Relaxed structures: R-3c PrAlO3(11-20) on Fd-3m Si(110)

1 cell of PrAlO3(11-20) on 2 of Si(110), with [1-10-1] along [001]; the film is strained by +2.7% and +1.8% in the plane and −1.3% along its normal. The learned potential PET-MAD placed the film on the substrate, for up to three pairs of terminations. DFT then relaxed up to 6 Å on each side of the interface, with the rest of the substrate held and the rest of the film rigid, and the same atoms of each slab alone.

The interface (14 Al, 4 H, 42 O, 14 Pr and 48 Si atoms), relaxed in r2SCAN+rVV10:
122
Lattice="0 5.431 0 -7.6806 0 0 0 0 56" pbc="T T F"
H -7.673 2.223 7.047
H -3.832 2.223 7.047
H -5.749 4.58 7.047
H -1.909 4.58 7.047
Si -5.753 0.02 8.262
Si -1.913 0.02 8.262
Si -7.672 1.355 8.263
Si -3.832 1.355 8.263
Si -7.675 2.723 10.163
Si -3.835 2.723 10.163
Si -5.754 4.077 10.161
Si -1.914 4.077 10.161
Si -5.758 0.004 12.077
Si -1.918 0.004 12.077
Si -7.677 1.359 12.075
Si -3.836 1.359 12.075
Si -3.84 2.716 13.99
Si 0 2.716 13.99
Si -5.76 4.073 13.99
Si -1.92 4.073 13.99
Si -5.76 0 15.91
Si -1.92 0 15.91
Si -3.84 1.358 15.91
Si 0 1.358 15.91
Si -3.84 2.716 17.83
Si 0 2.716 17.83
Si -5.76 4.073 17.83
Si -1.92 4.073 17.83
Si -5.76 0 19.75
Si -1.92 0 19.75
Si -3.84 1.358 19.75
Si 0 1.358 19.75
Si -3.84 2.716 21.671
Si 0 2.716 21.671
Si -5.76 4.073 21.671
Si -1.92 4.073 21.671
Si -5.76 0 23.591
Si -1.92 0 23.591
Si -3.84 1.358 23.591
Si 0 1.358 23.591
Si -3.839 2.71 25.515
Si -0.003 2.709 25.512
Si -5.762 4.068 25.515
Si -1.92 4.071 25.521
Si -5.763 0.009 27.432
Si -1.92 0.003 27.448
Si -3.839 1.361 27.438
Si -0.003 1.369 27.44
Si -5.75 3.999 29.285
Si -1.932 3.999 29.318
Si -7.674 2.599 29.439
Si -3.847 2.586 29.441
O -5.72 4.889 30.784
O -1.964 4.894 30.829
Pr -7.674 0.719 31.928
Pr -3.847 0.743 31.971
Al -5.771 3.639 32.14
Al -1.914 3.614 32.168
O -0.008 3.668 32.187
O -3.842 3.605 32.304
O -1.851 1.978 32.997
O -5.848 2.093 33.117
O -5.81 4.925 33.418
O -1.88 4.808 33.547
O -3.84 0.96 34.531
Al -5.748 0.904 34.627
Al -1.938 0.915 34.628
Pr -7.652 3.598 34.65
Pr -3.856 3.683 34.709
O -0.008 0.948 34.778
O -2.012 2.436 35.802
O -5.673 2.285 35.949
O -5.638 4.991 35.959
O -2.05 5.157 36.111
O -0.008 3.654 37.116
Pr -3.849 0.938 37.277
Pr -0.01 0.939 37.297
Al -5.768 3.653 37.287
Al -1.928 3.653 37.286
O -3.849 3.651 37.456
O -1.817 2.23 38.519
O -5.875 5.077 38.52
O -5.879 2.362 38.686
O -1.82 4.945 38.686
O -3.848 0.938 39.75
Al -5.768 0.938 39.92
Al -1.928 0.938 39.92
Pr -3.85 3.654 39.931
Pr -0.009 3.654 39.91
O -0.008 0.935 40.09
O -2.035 2.361 41.154
O -5.658 4.945 41.153
O -5.66 2.23 41.32
O -2.039 5.077 41.32
O -0.008 3.654 42.384
Pr -3.849 0.938 42.544
Pr -0.01 0.939 42.564
Al -5.768 3.653 42.554
Al -1.928 3.653 42.553
O -3.849 3.651 42.723
O -5.861 5.15 43.739
O -1.81 2.293 43.885
O -1.816 5.015 43.864
O -5.895 2.416 44.006
O -3.852 1.018 45.087
Al -5.777 0.943 45.213
Al -1.918 0.929 45.213
Pr -3.827 3.592 45.204
Pr -0.028 3.642 45.211
O -0.006 0.904 45.358
O -5.651 4.858 46.3
O -2.065 4.934 46.38
O -1.965 2.255 46.67
O -5.727 2.19 46.761
O -0.017 3.599 47.826
Al -5.731 3.807 47.773
Al -1.956 3.831 47.799
Pr -0.006 0.849 47.932
Pr -3.842 0.853 47.93
O -3.837 3.513 48.005
O -5.777 5.302 48.838
O -1.911 5.324 48.89

The strained slab of R-3c PrAlO3(11-20) alone (14 Al, 42 O and 14 Pr atoms), relaxed in r2SCAN+rVV10:
70
Lattice="0 5.431 0 -7.6806 0 0 0 0 32" pbc="T T F"
O -5.75 5.309 7.056
O -1.924 5.28 7.118
O -7.67 3.435 7.919
Pr -3.84 0.821 8.014
Pr -7.676 0.844 8.051
Al -5.813 3.829 8.137
O -3.857 3.631 8.173
Al -1.866 3.794 8.169
O -1.891 2.172 9.177
O -5.793 2.253 9.287
O -5.996 4.926 9.549
O -1.728 4.831 9.646
O -3.841 0.817 10.508
Al -5.754 0.901 10.718
Al -1.934 0.918 10.719
Pr -7.656 3.538 10.727
Pr -3.865 3.622 10.71
O -0.008 1.047 10.878
O -2.094 2.401 11.903
O -5.601 2.252 12.039
O -5.638 4.977 12.045
O -2.026 5.146 12.195
O -0.003 3.623 13.195
Pr -3.845 0.908 13.356
Pr -0.006 0.908 13.376
Al -5.764 3.623 13.366
Al -1.924 3.623 13.365
O -3.844 3.62 13.535
O -1.813 2.199 14.599
O -5.871 5.046 14.6
O -5.875 2.331 14.765
O -1.815 4.915 14.766
O -3.844 0.908 15.829
Al -5.764 0.907 15.999
Al -1.923 0.907 16
Pr -3.846 3.624 16.01
Pr -0.005 3.623 15.989
O -0.004 0.905 16.169
O -2.03 2.331 17.233
O -5.653 4.915 17.232
O -5.656 2.199 17.399
O -2.034 5.047 17.399
O -0.003 3.623 18.463
Pr -3.845 0.908 18.623
Pr -0.006 0.908 18.643
Al -5.764 3.623 18.633
Al -1.924 3.623 18.633
O -3.844 3.62 18.802
O -5.857 5.12 19.819
O -1.811 4.985 19.943
O -1.806 2.263 19.964
O -5.89 2.386 20.085
O -3.847 0.987 21.166
Al -5.773 0.913 21.292
Al -1.913 0.899 21.292
Pr -3.822 3.561 21.283
Pr -0.024 3.612 21.29
O -0.001 0.874 21.437
O -5.647 4.828 22.379
O -2.06 4.904 22.459
O -1.961 2.225 22.749
O -5.723 2.16 22.84
O -0.012 3.568 23.905
Al -5.727 3.777 23.852
Al -1.952 3.801 23.878
Pr -3.837 0.822 24.009
Pr -0.002 0.818 24.011
O -3.832 3.482 24.084
O -5.772 5.272 24.918
O -1.907 5.293 24.969

The interface (14 Al, 4 H, 42 O, 14 Pr and 48 Si atoms), relaxed in r2SCAN+rVV10:
122
Lattice="0 5.431 0 -7.6806 0 0 0 0 56" pbc="T T F"
H -7.673 2.223 7.109
H -3.832 2.223 7.109
H -5.749 4.58 7.109
H -1.909 4.58 7.109
Si -5.753 0.02 8.325
Si -1.913 0.02 8.325
Si -7.672 1.355 8.326
Si -3.832 1.355 8.326
Si -7.675 2.723 10.225
Si -3.835 2.723 10.225
Si -5.754 4.077 10.224
Si -1.914 4.077 10.224
Si -5.758 0.004 12.139
Si -1.918 0.004 12.139
Si -7.677 1.359 12.138
Si -3.836 1.359 12.138
Si -3.84 2.716 14.052
Si 0 2.716 14.052
Si -5.76 4.073 14.052
Si -1.92 4.073 14.052
Si -5.76 0 15.972
Si -1.92 0 15.972
Si -3.84 1.358 15.972
Si 0 1.358 15.972
Si -3.84 2.716 17.893
Si 0 2.716 17.893
Si -5.76 4.073 17.893
Si -1.92 4.073 17.893
Si -5.76 0 19.813
Si -1.92 0 19.813
Si -3.84 1.358 19.813
Si 0 1.358 19.813
Si -3.84 2.716 21.733
Si 0 2.716 21.733
Si -5.76 4.073 21.733
Si -1.92 4.073 21.733
Si -5.76 0 23.653
Si -1.92 0 23.653
Si -3.84 1.358 23.653
Si 0 1.358 23.653
Si -7.67 2.706 25.588
Si -3.856 2.727 25.564
Si -5.775 4.084 25.589
Si -1.911 4.06 25.561
Si -1.92 0.014 27.444
Si -3.845 1.343 27.45
Si -0.001 1.367 27.541
Si -5.765 5.419 27.544
Si -3.754 2.55 29.434
Si -0.164 2.829 29.408
Si -5.606 3.956 29.411
Si -2.012 4.238 29.426
O -0.692 1.962 30.844
O -5.086 4.822 30.848
Pr -2.869 0.671 31.822
Pr -6.713 0.692 32.057
Al -0.981 3.348 32.112
Al -4.776 3.438 32.113
O -2.879 3.425 32.178
O -6.715 3.361 32.255
O -4.747 1.805 33.055
O -0.97 4.979 33.052
O -1.039 2.191 33.519
O -4.754 4.59 33.527
O -6.719 0.699 34.525
Al -4.793 0.659 34.636
Al -0.965 0.695 34.636
Pr -6.721 3.392 34.675
Pr -2.885 3.393 34.651
O -2.878 0.658 34.776
O -4.885 2.182 35.804
O -0.86 4.606 35.804
O -0.856 1.885 36.11
O -4.917 4.903 36.111
O -2.881 3.395 37.118
Pr -6.722 0.679 37.278
Pr -2.883 0.68 37.298
Al -4.801 3.394 37.288
Al -0.96 3.394 37.288
O -6.721 3.392 37.457
O -4.69 1.971 38.521
O -1.067 4.818 38.522
O -1.071 2.103 38.688
O -4.693 4.686 38.688
O -6.721 0.679 39.751
Al -4.8 0.679 39.922
Al -0.96 0.679 39.921
Pr -6.723 3.395 39.932
Pr -2.882 3.395 39.912
O -2.881 0.676 40.091
O -4.907 2.102 41.155
O -0.85 4.686 41.155
O -0.852 1.971 41.322
O -4.912 4.818 41.321
O -2.881 3.395 42.385
Pr -6.722 0.679 42.545
Pr -2.883 0.68 42.566
Al -4.801 3.394 42.555
Al -0.96 3.394 42.556
O -6.721 3.392 42.725
O -4.706 1.885 43.727
O -1.051 4.904 43.727
O -1.049 2.169 44.028
O -4.714 4.62 44.028
O -6.721 0.679 45.13
Al -4.791 0.68 45.214
Al -0.97 0.679 45.213
Pr -6.724 3.397 45.203
Pr -2.883 3.396 45.217
O -2.881 0.677 45.326
O -4.85 2.196 46.273
O -0.91 4.594 46.273
O -0.917 1.92 46.815
O -4.846 4.871 46.815
Al -4.82 3.177 47.782
O -2.882 3.394 47.827
Al -0.941 3.614 47.784
Pr -2.882 0.682 47.921
O -6.722 3.394 47.934
Pr -6.723 0.681 47.954
O -4.787 1.701 48.857
O -0.977 5.088 48.859

The strained slab of R-3c PrAlO3(11-20) alone (14 Al, 42 O and 14 Pr atoms), relaxed in r2SCAN+rVV10:
70
Lattice="0 5.431 0 -7.6806 0 0 0 0 32" pbc="T T F"
O -0.948 1.702 7.1
O -4.819 5.078 7.1
Pr -6.724 0.674 8.046
Pr -2.884 0.675 8.022
O -2.883 3.389 8.037
Al -0.987 3.167 8.161
O -6.724 3.39 8.154
Al -4.78 3.612 8.161
O -4.756 1.888 9.108
O -1.012 4.891 9.108
O -1.018 2.222 9.691
O -4.749 4.558 9.691
O -6.724 0.675 10.579
Al -4.816 0.673 10.718
Al -0.951 0.676 10.719
Pr -6.724 3.39 10.71
Pr -2.883 3.39 10.732
O -2.884 0.673 10.799
O -4.895 2.192 11.873
O -0.87 4.588 11.873
O -0.865 1.846 12.217
O -4.904 4.933 12.217
O -2.883 3.39 13.196
Pr -6.725 0.675 13.357
Pr -2.886 0.675 13.377
Al -4.804 3.39 13.366
Al -0.963 3.39 13.367
O -6.724 3.387 13.536
O -4.693 1.966 14.599
O -1.07 4.813 14.6
O -1.074 2.098 14.766
O -4.695 4.682 14.766
O -6.724 0.675 15.83
Al -4.803 0.674 16
Al -0.963 0.674 16
Pr -6.726 3.391 16.01
Pr -2.885 3.39 15.99
O -2.884 0.672 16.169
O -4.91 2.098 17.234
O -0.853 4.682 17.233
O -0.855 1.966 17.4
O -4.914 4.814 17.399
O -2.883 3.39 18.463
Pr -6.725 0.675 18.624
Pr -2.886 0.675 18.644
Al -4.804 3.39 18.633
Al -0.963 3.39 18.634
O -6.724 3.387 18.803
O -4.709 1.88 19.805
O -1.054 4.9 19.805
O -1.052 2.165 20.107
O -4.716 4.616 20.106
O -6.724 0.675 21.209
Al -4.794 0.676 21.292
Al -0.973 0.675 21.291
Pr -6.727 3.393 21.281
Pr -2.886 3.392 21.295
O -2.884 0.673 21.405
O -4.853 2.192 22.352
O -0.913 4.589 22.351
O -0.92 1.915 22.893
O -4.848 4.867 22.893
Al -4.823 3.173 23.861
O -2.885 3.39 23.905
Al -0.944 3.609 23.862
Pr -6.726 0.677 24.032
Pr -2.885 0.677 24
O -6.725 3.39 24.012
O -4.79 1.696 24.936
O -0.98 5.084 24.937
